Relaxed surfaces of MgSr3As6O18I2 (P3)

Miller indices refer to the conventional cell with roughly a = 4.8 Å, c = 22.3 Å. A slab's termination, or an adsorbate's site, needn't be the most stable one. Unless it was free, the lattice is the bulk crystal's, which may come from another functional.

A (0001) slab (6 As, 2 I, 1 Mg, 18 O and 3 Sr atoms), relaxed in r2SCAN+rVV10 with the first 20 atoms held:
30
Lattice="4.821 0 0 -2.4105 4.1751 0 0 0 34.3837" pbc="T T F"
As 2.41 1.392 12.218
As 0 2.783 12.228
O 3.087 0.002 13.225
O 0.868 1.5 13.225
O 3.276 2.673 13.225
Mg 0 0 14.466
O 1.73 0 15.708
O -0.865 1.499 15.708
O 1.545 2.677 15.708
As 2.41 1.392 16.711
As 0 2.783 16.711
O 2.96 0 17.751
O 0.93 1.611 17.751
O -1.48 2.564 17.751
Sr 0 0 19.422
O 0.918 1.593 21.111
O -1.49 2.584 21.111
O 0.572 4.173 21.111
As 2.41 1.392 22.144
As 0 2.783 22.154
I 2.41 1.392 7.694
Sr 0 0 9.49
O -0.919 1.6 11.187
O 1.485 2.579 11.187
O -0.565 4.171 11.187
O 1.82 0.004 23.183
O 3.908 1.574 23.183
O 1.504 2.597 23.183
Sr 0 0 24.897
I 0 2.783 26.689
